Relaxed structures from a DFT study of an adlayer of OH on Si-terminated PtSi(011) (axes b < a < c)

They can include metastable forms and reference structures, such as a clean host or a free molecule. Learned potentials proposed many of the starting structures, and made any amorphous part.

A slab (H17O17Pt48Si48), relaxed in rev-vdW-DF2 with the first 48 atoms held:
130
Lattice="13.2958 0 0 -5.9615 11.8844 0 0 0 25" pbc="T T F"
Si 6.135 1.099 6
Si 12.101 1.52 6
Si 1.321 4.07 6
Si 7.286 4.491 6
Si -3.494 7.041 6
Si 2.472 7.462 6
Si 4.988 10.012 6
Si -2.342 10.433 6
Pt 3.877 0.831 6.859
Pt 8.06 2.352 6.859
Pt -0.938 3.802 6.859
Pt 3.245 5.323 6.859
Pt 7.544 6.773 6.859
Pt -1.569 8.294 6.859
Pt 2.729 9.744 6.859
Pt 6.912 11.265 6.859
Pt 10.164 0.376 7.21
Pt 1.167 1.826 7.21
Pt 5.35 3.347 7.21
Pt 9.648 4.797 7.21
Pt 0.535 6.318 7.21
Pt 4.834 7.768 7.21
Pt -4.279 9.289 7.21
Pt 0.019 10.739 7.21
Si 7.906 0.108 8.069
Si 10.422 2.658 8.069
Si 3.091 3.079 8.069
Si 5.607 5.629 8.069
Si -1.723 6.051 8.069
Si 0.793 8.601 8.069
Si 6.758 9.022 8.069
Si -4.021 11.572 8.069
Si 4.608 0.151 9.099
Si 7.124 2.701 9.099
Si -0.206 3.122 9.099
Si 2.31 5.672 9.099
Si 8.275 6.093 9.099
Si -2.505 8.643 9.099
Si 3.461 9.065 9.099
Si 5.977 11.615 9.099
Pt 0.567 0.984 9.958
Pt 4.866 2.433 9.958
Pt 9.049 3.955 9.958
Pt 0.051 5.405 9.958
Pt 4.234 6.926 9.958
Pt 8.533 8.376 9.958
Pt -0.58 9.897 9.958
Pt 3.719 11.347 9.958
Pt 6.333 4.883 10.25
Pt 6.925 0.429 10.266
Pt 11.161 1.992 10.286
Pt 2.154 3.452 10.313
Pt 1.541 7.937 10.277
Pt -3.279 10.865 10.328
Pt -2.678 6.417 10.37
Pt 5.833 9.379 10.351
Si 2.869 1.296 11.11
Si 8.882 1.68 11.106
Si -1.899 4.269 11.14
Si 4.115 4.653 11.129
Si 6.533 7.212 11.092
Si 1.74 10.203 11.129
Si -0.715 7.638 11.17
Si 7.804 10.575 11.164
Si -0.557 1.342 12.188
Si 5.766 1.518 12.209
Si 7.839 4.276 12.186
Si 0.916 4.584 12.198
Si 3.245 7.391 12.218
Si -1.825 10.185 12.219
Si 4.528 10.543 12.207
Si 9.366 7.461 12.287
Pt 10.42 0.93 12.908
Pt 0.898 6.865 12.881
Pt 0.254 11.09 12.936
Pt 1.492 2.283 12.962
Pt 5.542 3.774 12.974
Pt 9.897 5.111 12.978
Pt 7.38 6.473 13.087
Pt -4.127 9.662 13.089
Pt 3.755 0.655 13.191
Pt 7.916 2.16 13.162
Pt -1.021 3.7 13.25
Pt 3.18 5.201 13.224
Pt 6.742 11.031 13.227
Pt -1.647 8.117 13.32
Pt 5.307 8.4 13.256
Pt 2.613 9.651 13.258
Si -0.254 5.666 14.54
Si 0.776 0.717 14.583
Si 4.312 2.573 14.612
Si 7.377 8.942 14.645
Si 3.178 11.667 14.552
Si 4.438 6.715 14.663
Si -0.302 9.631 14.705
Si 9.609 4.375 15.202
O 7.877 0.663 15.289
H 7.367 3.925 15.349
O -1.349 6.693 15.267
H 5.952 1.272 15.545
H 12.239 1.752 15.482
O 7.796 7.503 15.518
O -4.009 11.835 15.499
O 3.149 3.309 15.585
H 1.291 4.388 15.613
H 2.521 7.627 15.557
O 0.892 8.889 15.616
H -2.041 10.776 15.649
O 8.222 3.56 15.655
O 5.577 5.984 15.695
H -2.178 6.354 15.738
H 6.99 6.962 15.749
O -0.232 1.304 15.757
O 5.215 1.862 15.812
O 10.816 3.358 15.768
O 0.535 4.979 15.818
O 3.357 7.189 15.824
H 4.908 10.818 15.76
H 8.208 1.361 15.898
O -1.27 10.229 15.905
O 4.02 11.203 15.898
H 9.083 6.441 16.008
O 7.257 9.926 16.043
H -4.465 11.133 16.024
O 9.744 5.718 16.204
H 3.1 2.894 16.469
H 5.171 5.724 16.544
H 11.208 3.611 16.624
H 0.749 8.971 16.578
H 7.309 9.406 16.866

A slab (H17O17Pt48Si48), relaxed in rev-vdW-DF2 with the first 48 atoms held:
130
Lattice="13.2958 0 0 -5.9615 11.8844 0 0 0 25" pbc="T T F"
Si 6.135 1.099 6
Si 12.101 1.52 6
Si 1.321 4.07 6
Si 7.286 4.491 6
Si -3.494 7.041 6
Si 2.472 7.462 6
Si 4.988 10.012 6
Si -2.342 10.433 6
Pt 3.877 0.831 6.859
Pt 8.06 2.352 6.859
Pt -0.938 3.802 6.859
Pt 3.245 5.323 6.859
Pt 7.544 6.773 6.859
Pt -1.569 8.294 6.859
Pt 2.729 9.744 6.859
Pt 6.912 11.265 6.859
Pt 10.164 0.376 7.21
Pt 1.167 1.826 7.21
Pt 5.35 3.347 7.21
Pt 9.648 4.797 7.21
Pt 0.535 6.318 7.21
Pt 4.834 7.768 7.21
Pt -4.279 9.289 7.21
Pt 0.019 10.739 7.21
Si 7.906 0.108 8.069
Si 10.422 2.658 8.069
Si 3.091 3.079 8.069
Si 5.607 5.629 8.069
Si -1.723 6.051 8.069
Si 0.793 8.601 8.069
Si 6.758 9.022 8.069
Si -4.021 11.572 8.069
Si 4.608 0.151 9.099
Si 7.124 2.701 9.099
Si -0.206 3.122 9.099
Si 2.31 5.672 9.099
Si 8.275 6.093 9.099
Si -2.505 8.643 9.099
Si 3.461 9.065 9.099
Si 5.977 11.615 9.099
Pt 0.567 0.984 9.958
Pt 4.866 2.433 9.958
Pt 9.049 3.955 9.958
Pt 0.051 5.405 9.958
Pt 4.234 6.926 9.958
Pt 8.533 8.376 9.958
Pt -0.58 9.897 9.958
Pt 3.719 11.347 9.958
Pt 6.918 0.419 10.234
Pt 11.152 1.982 10.322
Pt 2.152 3.445 10.322
Pt 6.354 4.925 10.277
Pt 5.811 9.377 10.332
Pt -3.255 10.903 10.262
Pt -2.658 6.399 10.365
Pt 1.516 7.92 10.351
Si 2.909 1.296 11.118
Si 8.874 1.655 11.116
Si 4.127 4.636 11.125
Si 6.526 7.234 11.09
Si 1.721 10.205 11.112
Si 7.765 10.635 11.104
Si -1.915 4.264 11.171
Si -0.728 7.631 11.281
Si -0.591 1.315 12.227
Si 5.858 1.516 12.215
Si 7.919 4.322 12.18
Si 0.898 4.515 12.203
Si 3.181 7.296 12.224
Si 9.386 7.482 12.248
Si -1.684 10.152 12.186
Si 4.526 10.524 12.189
Pt -4.011 9.785 12.798
Pt 1.496 2.188 12.947
Pt 5.62 3.791 12.922
Pt 10.408 0.867 12.994
Pt 0.848 6.736 13.035
Pt 0.335 11.092 12.97
Pt 9.935 5.166 13.059
Pt 7.374 6.544 13.13
Pt 3.815 0.618 13.179
Pt 8.008 2.212 13.171
Pt 3.198 5.134 13.226
Pt 5.225 8.345 13.197
Pt 2.613 9.56 13.198
Pt -1.026 3.619 13.26
Pt 6.749 10.977 13.268
Pt -1.685 8.103 13.398
Si 7.498 8.831 14.169
Si 0.919 0.537 14.584
Si 4.531 2.484 14.57
Si 3.262 11.48 14.61
Si 4.488 6.635 14.675
Si -0.189 9.552 14.739
Si -0.02 5.396 14.797
H -3.381 7.089 15.111
Si 9.399 4.37 15.245
O 8.375 3.031 15.34
O -2.649 7.699 15.339
H 1.706 3.942 15.387
O -3.801 11.658 15.434
H 6.259 1.322 15.545
O 3.333 3.18 15.518
H 1.64 8.297 15.507
H 4.941 10.258 15.483
H -2.006 10.649 15.537
O 8.036 0.276 15.604
H 6.401 5.747 15.634
H -0.703 1.694 15.718
O 0.969 4.489 15.738
H -1.702 6.764 15.747
O 3.255 7.221 15.659
O 0.982 8.987 15.749
O 5.454 1.831 15.773
O 5.46 5.951 15.821
O 7.919 8.674 15.754
O 4.172 10.773 15.802
O 0.064 1.115 15.879
H 8.656 2.273 15.891
O 8.448 5.621 15.861
H 8.895 8.59 15.888
O -1.154 10.283 15.852
O -1.008 5.966 15.953
O 10.574 3.966 16.313
H -1.999 4.653 16.389
H 1.913 11.598 16.389
H -3.853 11.849 16.392
H 3.597 3.292 16.451
H 3.429 7.098 16.61
H 8.45 5.715 16.832

A slab (H17O17Pt48Si48), relaxed in rev-vdW-DF2 with the first 48 atoms held:
130
Lattice="13.2958 0 0 -5.9615 11.8844 0 0 0 25" pbc="T T F"
Si 6.135 1.099 6
Si 12.101 1.52 6
Si 1.321 4.07 6
Si 7.286 4.491 6
Si -3.494 7.041 6
Si 2.472 7.462 6
Si 4.988 10.012 6
Si -2.342 10.433 6
Pt 3.877 0.831 6.859
Pt 8.06 2.352 6.859
Pt -0.938 3.802 6.859
Pt 3.245 5.323 6.859
Pt 7.544 6.773 6.859
Pt -1.569 8.294 6.859
Pt 2.729 9.744 6.859
Pt 6.912 11.265 6.859
Pt 10.164 0.376 7.21
Pt 1.167 1.826 7.21
Pt 5.35 3.347 7.21
Pt 9.648 4.797 7.21
Pt 0.535 6.318 7.21
Pt 4.834 7.768 7.21
Pt -4.279 9.289 7.21
Pt 0.019 10.739 7.21
Si 7.906 0.108 8.069
Si 10.422 2.658 8.069
Si 3.091 3.079 8.069
Si 5.607 5.629 8.069
Si -1.723 6.051 8.069
Si 0.793 8.601 8.069
Si 6.758 9.022 8.069
Si -4.021 11.572 8.069
Si 4.608 0.151 9.099
Si 7.124 2.701 9.099
Si -0.206 3.122 9.099
Si 2.31 5.672 9.099
Si 8.275 6.093 9.099
Si -2.505 8.643 9.099
Si 3.461 9.065 9.099
Si 5.977 11.615 9.099
Pt 0.567 0.984 9.958
Pt 4.866 2.433 9.958
Pt 9.049 3.955 9.958
Pt 0.051 5.405 9.958
Pt 4.234 6.926 9.958
Pt 8.533 8.376 9.958
Pt -0.58 9.897 9.958
Pt 3.719 11.347 9.958
Pt 6.329 4.893 10.239
Pt 6.956 0.463 10.325
Pt 11.187 2.009 10.306
Pt 2.144 3.452 10.283
Pt 1.535 7.926 10.3
Pt 5.802 9.338 10.268
Pt -3.276 10.875 10.319
Pt -2.665 6.414 10.368
Si 2.888 1.306 11.103
Si 8.92 1.705 11.113
Si 4.102 4.647 11.113
Si 6.537 7.201 11.115
Si 1.71 10.207 11.132
Si 7.788 10.56 11.108
Si -1.883 4.27 11.249
Si -0.718 7.622 11.156
Si 5.679 1.518 12.204
Si 7.843 4.34 12.154
Si 0.828 4.485 12.201
Si 3.157 7.306 12.212
Si -1.794 10.173 12.244
Si 4.469 10.501 12.155
Si -0.52 1.301 12.252
Si 9.311 7.624 12.308
Pt 10.383 0.901 12.891
Pt 1.542 2.256 12.944
Pt 5.545 3.789 12.93
Pt 0.818 6.764 12.901
Pt 9.889 5.21 12.999
Pt 0.27 11.086 12.998
Pt 7.391 6.524 13.134
Pt 5.237 8.315 13.11
Pt 6.602 10.955 13.058
Pt 3.708 0.56 13.209
Pt 7.903 2.202 13.202
Pt 3.13 5.117 13.207
Pt 2.575 9.598 13.238
Pt -4.102 9.96 13.205
Pt -1.693 8.058 13.269
Pt -1.07 3.579 13.358
Si 3.186 11.593 14.539
Si 1.61 0.224 14.584
Si 4.348 2.538 14.565
Si -0.368 5.577 14.564
Si 4.463 6.621 14.594
Si 7.236 9.066 14.57
Si 9.032 3.817 14.698
Si -0.244 9.502 14.718
O 7.971 0.668 15.322
O 7.898 7.719 15.347
H -0.337 1.353 15.411
O -1.121 2.611 15.381
O -1.592 6.401 15.371
H 1.593 8.156 15.358
O 0.269 0.505 15.527
O 3.166 3.313 15.503
H 6.195 5.372 15.509
H 6.06 1.382 15.567
H 1.378 4.538 15.59
O 7.801 4.545 15.603
O 3.277 7.299 15.582
H 10.78 2.724 15.726
O 0.805 8.657 15.668
O 5.289 1.946 15.792
O 0.538 4.985 15.833
O 5.422 5.937 15.76
H 4.836 10.509 15.754
H -1.981 10.639 15.777
O 3.996 11.019 15.847
H 8.458 1.283 15.925
O 9.755 2.938 15.869
H -0.617 3.231 15.947
O 6.639 9.914 15.895
O -1.234 10.002 15.913
H 6.926 10.871 15.937
O -3.285 11.774 15.868
H -1.293 6.924 16.143
H 7.362 7.413 16.106
H 3.494 3.46 16.413
H 7.89 4.295 16.542
H 3.48 7.274 16.535
H 2.349 0.139 16.752

A slab (H18O18Pt48Si48), relaxed in rev-vdW-DF2 with the first 48 atoms held:
132
Lattice="13.2958 0 0 -5.9615 11.8844 0 0 0 25" pbc="T T F"
Si 6.135 1.099 6
Si 12.101 1.52 6
Si 1.321 4.07 6
Si 7.286 4.491 6
Si -3.494 7.041 6
Si 2.472 7.462 6
Si 4.988 10.012 6
Si -2.342 10.433 6
Pt 3.877 0.831 6.859
Pt 8.06 2.352 6.859
Pt -0.938 3.802 6.859
Pt 3.245 5.323 6.859
Pt 7.544 6.773 6.859
Pt -1.569 8.294 6.859
Pt 2.729 9.744 6.859
Pt 6.912 11.265 6.859
Pt 10.164 0.376 7.21
Pt 1.167 1.826 7.21
Pt 5.35 3.347 7.21
Pt 9.648 4.797 7.21
Pt 0.535 6.318 7.21
Pt 4.834 7.768 7.21
Pt -4.279 9.289 7.21
Pt 0.019 10.739 7.21
Si 7.906 0.108 8.069
Si 10.422 2.658 8.069
Si 3.091 3.079 8.069
Si 5.607 5.629 8.069
Si -1.723 6.051 8.069
Si 0.793 8.601 8.069
Si 6.758 9.022 8.069
Si -4.021 11.572 8.069
Si 4.608 0.151 9.099
Si 7.124 2.701 9.099
Si -0.206 3.122 9.099
Si 2.31 5.672 9.099
Si 8.275 6.093 9.099
Si -2.505 8.643 9.099
Si 3.461 9.065 9.099
Si 5.977 11.615 9.099
Pt 0.567 0.984 9.958
Pt 4.866 2.433 9.958
Pt 9.049 3.955 9.958
Pt 0.051 5.405 9.958
Pt 4.234 6.926 9.958
Pt 8.533 8.376 9.958
Pt -0.58 9.897 9.958
Pt 3.719 11.347 9.958
Pt 6.901 0.448 10.27
Pt 11.148 1.97 10.288
Pt 2.157 3.423 10.288
Pt 6.36 4.892 10.255
Pt -2.721 6.37 10.296
Pt 1.511 7.924 10.291
Pt 5.833 9.363 10.286
Pt -3.283 10.823 10.303
Si 8.859 1.717 11.112
Si -1.941 4.252 11.101
Si 4.092 4.656 11.094
Si 6.631 7.199 11.112
Si -0.767 7.656 11.146
Si 1.719 10.213 11.089
Si 7.775 10.566 11.126
Si 2.951 1.265 11.155
Si -0.549 1.348 12.187
Si 0.882 4.588 12.176
Si 3.124 7.3 12.158
Si 4.587 10.518 12.171
Si 6.291 1.343 12.519
Si 7.454 4.738 12.505
Si -3.395 7.265 12.508
Si -2.191 10.665 12.516
Pt 5.445 3.587 12.833
Pt 10.437 0.887 12.927
Pt 1.513 2.312 12.906
Pt 0.812 6.859 12.915
Pt 5.166 8.253 12.907
Pt 0.176 10.925 12.933
Pt 9.795 4.925 13.007
Pt -4.197 9.475 13.031
Pt 8.203 2.522 13.168
Pt -1.06 3.667 13.191
Pt 3.146 5.171 13.228
Pt 7.594 6.976 13.185
Pt 2.614 9.594 13.173
Pt 6.874 11.092 13.224
Pt 4.024 1.052 13.299
Pt -1.462 8.479 13.276
Si -0.395 5.681 14.532
Si 1 0.747 14.568
Si 4.44 6.767 14.591
Si 3.359 11.484 14.562
Si 4.431 2.917 14.845
Si -0.126 9.701 14.919
Si 9.733 3.941 15.177
Si 8.353 9.006 15.24
O -1.441 6.622 15.406
O 2.283 0.206 15.472
H 12.299 1.373 15.533
H 1.061 4.192 15.507
H 5 10.138 15.453
O 8.229 0.371 15.595
O 3.08 3.574 15.609
O 3.194 7.365 15.578
O 7.98 7.399 15.605
H 1.649 8.402 15.614
H -1.618 11.21 15.644
O 8.41 3.041 15.7
O 0.285 4.746 15.746
O 5.446 6.145 15.745
H 6.371 6.482 15.726
O 6.93 9.768 15.716
O 4.242 10.697 15.726
O -0.121 1.006 15.777
H 8.507 2.05 15.802
O 11.04 3.079 15.785
H 8.694 6.739 15.818
H 6.427 2.871 15.924
H -2.191 6.203 15.892
O 0.977 9.052 15.934
H -1.449 3.581 16.037
O -1.136 10.442 16.018
O 5.468 2.775 16.113
H -3.833 11.313 16.065
O 9.605 5.309 16.215
H -2.891 9.483 16.224
H 7.033 10.57 16.267
O -3.859 9.525 16.393
H 2.116 11.746 16.415
H 3.328 3.961 16.473
H 3.498 7.44 16.502
H 9.404 5.055 17.137

A slab (H18O18Pt48Si48), relaxed in rev-vdW-DF2 with the first 48 atoms held:
132
Lattice="13.2958 0 0 -5.9615 11.8844 0 0 0 25" pbc="T T F"
Si 6.135 1.099 6
Si 12.101 1.52 6
Si 1.321 4.07 6
Si 7.286 4.491 6
Si -3.494 7.041 6
Si 2.472 7.462 6
Si 4.988 10.012 6
Si -2.342 10.433 6
Pt 3.877 0.831 6.859
Pt 8.06 2.352 6.859
Pt -0.938 3.802 6.859
Pt 3.245 5.323 6.859
Pt 7.544 6.773 6.859
Pt -1.569 8.294 6.859
Pt 2.729 9.744 6.859
Pt 6.912 11.265 6.859
Pt 10.164 0.376 7.21
Pt 1.167 1.826 7.21
Pt 5.35 3.347 7.21
Pt 9.648 4.797 7.21
Pt 0.535 6.318 7.21
Pt 4.834 7.768 7.21
Pt -4.279 9.289 7.21
Pt 0.019 10.739 7.21
Si 7.906 0.108 8.069
Si 10.422 2.658 8.069
Si 3.091 3.079 8.069
Si 5.607 5.629 8.069
Si -1.723 6.051 8.069
Si 0.793 8.601 8.069
Si 6.758 9.022 8.069
Si -4.021 11.572 8.069
Si 4.608 0.151 9.099
Si 7.124 2.701 9.099
Si -0.206 3.122 9.099
Si 2.31 5.672 9.099
Si 8.275 6.093 9.099
Si -2.505 8.643 9.099
Si 3.461 9.065 9.099
Si 5.977 11.615 9.099
Pt 0.567 0.984 9.958
Pt 4.866 2.433 9.958
Pt 9.049 3.955 9.958
Pt 0.051 5.405 9.958
Pt 4.234 6.926 9.958
Pt 8.533 8.376 9.958
Pt -0.58 9.897 9.958
Pt 3.719 11.347 9.958
Pt 6.931 0.428 10.271
Pt 11.162 1.978 10.29
Pt 2.154 3.441 10.286
Pt 6.342 4.893 10.266
Pt 1.529 7.921 10.283
Pt 5.838 9.388 10.311
Pt -2.681 6.392 10.351
Pt -3.297 10.873 10.356
Si 2.89 1.296 11.115
Si 8.886 1.684 11.108
Si 4.111 4.649 11.104
Si 6.581 7.205 11.114
Si -0.714 7.617 11.129
Si 1.755 10.205 11.129
Si -1.919 4.253 11.168
Si 7.753 10.621 11.21
Si -0.569 1.403 12.209
Si 5.789 1.523 12.209
Si 7.818 4.405 12.237
Si 0.91 4.592 12.161
Si 3.089 7.399 12.195
Si -1.768 10.249 12.224
Si 4.67 10.541 12.238
Si 9.422 7.474 12.262
Pt 10.423 0.926 12.928
Pt 1.509 2.342 12.917
Pt 0.835 6.831 12.934
Pt 5.179 8.235 12.93
Pt 5.532 3.772 12.971
Pt 9.93 5.154 13.027
Pt -4.059 9.698 13.028
Pt 0.318 11.117 12.979
Pt 7.933 2.242 13.139
Pt 3.775 0.684 13.21
Pt 3.182 5.212 13.187
Pt 7.457 6.619 13.177
Pt 2.673 9.704 13.244
Pt -0.989 3.737 13.298
Pt -1.624 8.126 13.26
Pt 6.895 11.201 13.337
Si 4.606 6.629 14.566
Si 3.198 11.703 14.584
Si 0.899 0.935 14.684
Si 4.44 2.543 14.662
Si -0.102 5.546 14.684
Si -0.174 9.53 14.673
Si 9.634 4.382 15.238
Si 8.391 9.155 15.187
H 1.575 8.213 15.428
O 7.979 0.692 15.451
H 6.15 1.28 15.547
H 12.291 1.842 15.539
H 7.357 4.125 15.513
H 1.646 4.316 15.549
O 5.784 5.894 15.514
O 7.008 10.049 15.527
O 2.188 0.378 15.565
O 3.283 3.259 15.644
O 7.977 7.583 15.587
O 8.195 3.639 15.657
O -1.103 6.462 15.709
O 3.497 7.261 15.671
H 6.126 9.68 15.72
H -1.407 11.15 15.663
O -0.152 1.464 15.838
H 8.295 1.545 15.832
O 5.323 1.741 15.816
O 10.75 3.247 15.79
O 0.928 4.931 15.822
H 6.472 6.542 15.81
O 0.792 8.706 15.761
O -1.2 10.209 15.828
O 4.126 11.003 15.795
H 8.701 6.955 15.902
H -2.874 9.662 16.149
H -3.892 11.415 16.076
H -2.657 6.106 16.207
H -0.563 7.123 16.198
O 9.73 5.698 16.274
O -3.846 9.691 16.351
H 3.165 2.768 16.481
H 3.387 6.717 16.472
H 10.971 3.356 16.734
H 3.668 10.933 16.652

A slab (H18O18Pt48Si48), relaxed in rev-vdW-DF2 with the first 48 atoms held:
132
Lattice="13.2958 0 0 -5.9615 11.8844 0 0 0 25" pbc="T T F"
Si 6.135 1.099 6
Si 12.101 1.52 6
Si 1.321 4.07 6
Si 7.286 4.491 6
Si -3.494 7.041 6
Si 2.472 7.462 6
Si 4.988 10.012 6
Si -2.342 10.433 6
Pt 3.877 0.831 6.859
Pt 8.06 2.352 6.859
Pt -0.938 3.802 6.859
Pt 3.245 5.323 6.859
Pt 7.544 6.773 6.859
Pt -1.569 8.294 6.859
Pt 2.729 9.744 6.859
Pt 6.912 11.265 6.859
Pt 10.164 0.376 7.21
Pt 1.167 1.826 7.21
Pt 5.35 3.347 7.21
Pt 9.648 4.797 7.21
Pt 0.535 6.318 7.21
Pt 4.834 7.768 7.21
Pt -4.279 9.289 7.21
Pt 0.019 10.739 7.21
Si 7.906 0.108 8.069
Si 10.422 2.658 8.069
Si 3.091 3.079 8.069
Si 5.607 5.629 8.069
Si -1.723 6.051 8.069
Si 0.793 8.601 8.069
Si 6.758 9.022 8.069
Si -4.021 11.572 8.069
Si 4.608 0.151 9.099
Si 7.124 2.701 9.099
Si -0.206 3.122 9.099
Si 2.31 5.672 9.099
Si 8.275 6.093 9.099
Si -2.505 8.643 9.099
Si 3.461 9.065 9.099
Si 5.977 11.615 9.099
Pt 0.567 0.984 9.958
Pt 4.866 2.433 9.958
Pt 9.049 3.955 9.958
Pt 0.051 5.405 9.958
Pt 4.234 6.926 9.958
Pt 8.533 8.376 9.958
Pt -0.58 9.897 9.958
Pt 3.719 11.347 9.958
Pt 6.919 0.429 10.259
Pt 11.158 1.96 10.279
Pt 2.158 3.436 10.275
Pt 6.347 4.897 10.265
Pt -2.674 6.377 10.322
Pt 1.525 7.916 10.285
Pt 5.838 9.378 10.312
Pt -3.294 10.885 10.36
Si 8.873 1.686 11.088
Si 4.113 4.645 11.086
Si 6.585 7.201 11.123
Si -0.718 7.614 11.109
Si 1.749 10.207 11.123
Si 2.901 1.294 11.159
Si -1.913 4.233 11.207
Si 7.742 10.65 11.214
Si 0.929 4.641 12.142
Si 5.759 1.492 12.213
Si 7.831 4.409 12.243
Si 3.076 7.413 12.201
Si 9.403 7.486 12.224
Si -0.628 1.539 12.27
Si -1.782 10.255 12.257
Si 4.741 10.509 12.252
Pt 10.376 0.892 12.915
Pt 1.525 2.385 12.902
Pt 5.182 8.206 12.948
Pt 5.529 3.761 12.951
Pt 9.95 5.195 12.985
Pt 0.84 6.866 13.003
Pt -4.083 9.698 13.005
Pt 0.327 11.077 12.978
Pt 7.915 2.231 13.117
Pt 3.188 5.216 13.16
Pt 7.462 6.625 13.186
Pt -1.642 8.085 13.219
Pt 2.712 9.712 13.224
Pt 3.784 0.682 13.275
Pt 6.915 11.306 13.337
Pt -0.894 3.866 13.37
Si 4.637 6.58 14.58
Si 0.028 9.313 14.594
Si 3.216 11.664 14.622
Si 0.998 0.957 14.687
Si 4.526 2.534 14.696
Si 0.13 5.525 14.836
H 10.646 2.251 14.896
Si 9.729 4.27 15.15
Si 8.46 9.13 15.195
O 2.373 0.343 15.394
O 5.887 5.852 15.445
O 8.022 0.609 15.537
O 10.786 3.008 15.527
H 7.446 4.088 15.517
H 1.991 8.319 15.468
H 6.176 1.212 15.59
O 8.269 3.562 15.578
O 8.135 7.532 15.592
H 6.195 9.624 15.594
O 3.365 3.232 15.689
H 1.96 4.333 15.655
O 3.52 7.121 15.713
O 1.162 8.795 15.709
O 7.101 9.977 15.664
H 8.27 1.519 15.825
H -0.67 2.05 15.834
H 6.522 6.499 15.837
O -1.075 9.851 15.772
O 4.194 10.937 15.77
O 5.456 1.824 15.858
O 1.363 5.093 15.875
H 8.873 6.918 15.863
H -3.633 11.35 15.877
O 0.141 1.521 15.973
O -0.851 6.328 15.962
H -2.744 9.616 16.008
H 2.922 6.417 16.054
O 9.935 5.5 16.245
H -2.441 5.884 16.21
O -3.704 9.715 16.262
H 3.302 2.758 16.541
H -0.661 9.842 16.657
H 3.862 10.988 16.684
H -0.383 6.476 16.805

A slab (H19O19Pt48Si48), relaxed in rev-vdW-DF2 with the first 48 atoms held:
134
Lattice="13.2958 0 0 -5.9615 11.8844 0 0 0 25" pbc="T T F"
Si 6.135 1.099 6
Si 12.101 1.52 6
Si 1.321 4.07 6
Si 7.286 4.491 6
Si -3.494 7.041 6
Si 2.472 7.462 6
Si 4.988 10.012 6
Si -2.342 10.433 6
Pt 3.877 0.831 6.859
Pt 8.06 2.352 6.859
Pt -0.938 3.802 6.859
Pt 3.245 5.323 6.859
Pt 7.544 6.773 6.859
Pt -1.569 8.294 6.859
Pt 2.729 9.744 6.859
Pt 6.912 11.265 6.859
Pt 10.164 0.376 7.21
Pt 1.167 1.826 7.21
Pt 5.35 3.347 7.21
Pt 9.648 4.797 7.21
Pt 0.535 6.318 7.21
Pt 4.834 7.768 7.21
Pt -4.279 9.289 7.21
Pt 0.019 10.739 7.21
Si 7.906 0.108 8.069
Si 10.422 2.658 8.069
Si 3.091 3.079 8.069
Si 5.607 5.629 8.069
Si -1.723 6.051 8.069
Si 0.793 8.601 8.069
Si 6.758 9.022 8.069
Si -4.021 11.572 8.069
Si 4.608 0.151 9.099
Si 7.124 2.701 9.099
Si -0.206 3.122 9.099
Si 2.31 5.672 9.099
Si 8.275 6.093 9.099
Si -2.505 8.643 9.099
Si 3.461 9.065 9.099
Si 5.977 11.615 9.099
Pt 0.567 0.984 9.958
Pt 4.866 2.433 9.958
Pt 9.049 3.955 9.958
Pt 0.051 5.405 9.958
Pt 4.234 6.926 9.958
Pt 8.533 8.376 9.958
Pt -0.58 9.897 9.958
Pt 3.719 11.347 9.958
Pt 11.21 1.995 10.24
Pt 2.154 3.426 10.242
Pt -2.691 6.403 10.179
Pt 5.805 9.38 10.205
Pt 1.541 7.901 10.264
Pt 6.965 0.472 10.404
Pt 6.328 4.951 10.371
Pt -3.288 10.904 10.409
Si 8.93 1.739 11.101
Si -1.949 4.276 11.094
Si 6.55 7.253 11.126
Si -0.738 7.603 11.097
Si 1.719 10.182 11.091
Si 2.855 1.313 11.204
Si 4.067 4.64 11.236
Si 7.729 10.599 11.211
Si 5.512 1.517 12.239
Si 0.839 4.49 12.24
Si 3.17 7.209 12.242
Si 9.188 7.511 12.229
Si 4.46 10.507 12.229
Si -0.405 1.272 12.3
Si 7.961 4.133 12.291
Si -1.576 10.085 12.28
Pt 10.482 0.929 12.762
Pt 9.936 5.292 12.773
Pt 5.177 8.328 12.798
Pt 0.774 6.757 12.852
Pt 1.548 2.362 12.965
Pt 5.597 3.743 13.147
Pt -1.824 7.924 13.106
Pt 2.461 9.398 13.128
Pt -1.208 3.547 13.182
Pt 7.223 6.327 13.215
Pt -4.08 9.748 13.207
Pt 6.681 11.008 13.235
Pt 0.393 11.219 13.194
Pt 3.628 0.351 13.285
Pt 7.845 1.932 13.28
Pt 3.196 5.15 13.347
Si 2.77 11.69 14.029
Si -0.594 5.547 14.442
Si 4.353 2.228 14.653
Si 5.422 5.741 14.723
Si 7.972 8.185 14.662
Si -3.764 11.369 14.981
O -1.849 6.488 15.11
Si 8.837 2.779 15.318
Si 0.279 10.06 15.303
O 5.9 11.035 15.329
O 10.5 2.574 15.352
O 2.954 2.742 15.373
O 2.655 5.202 15.487
H 9.639 6.838 15.483
O 4.701 7.048 15.475
O 1.62 9.067 15.53
H -1.462 7.24 15.638
H 5.385 7.767 15.647
O 6.753 8.748 15.602
O -0.984 9.012 15.564
H 6.392 9.763 15.553
H 4.358 11.285 15.565
O 3.324 11.376 15.563
H 1.323 1.413 15.655
H 2.914 3.731 15.658
O 8.616 4.357 15.676
H 1.204 5.057 15.71
O 1.137 0.459 15.807
O 0.168 4.976 15.758
O 8.948 7.472 15.773
H 6.488 11.686 15.763
O 5.309 1.729 15.918
H 7.697 4.616 15.928
H 3.01 6.02 15.888
H -1.801 9.489 15.891
H 2.361 9.582 15.922
H 6.22 2.08 16.057
H 10.931 3.067 16.079
O 5.918 4.845 16.073
O -3.103 10.478 16.236
H 5.797 0.148 16.318
O 8.069 1.962 16.549
O 0.306 11.175 16.496
H 8.25 0.996 16.576
H 5.632 5.228 16.924
H -3.372 10.728 17.138
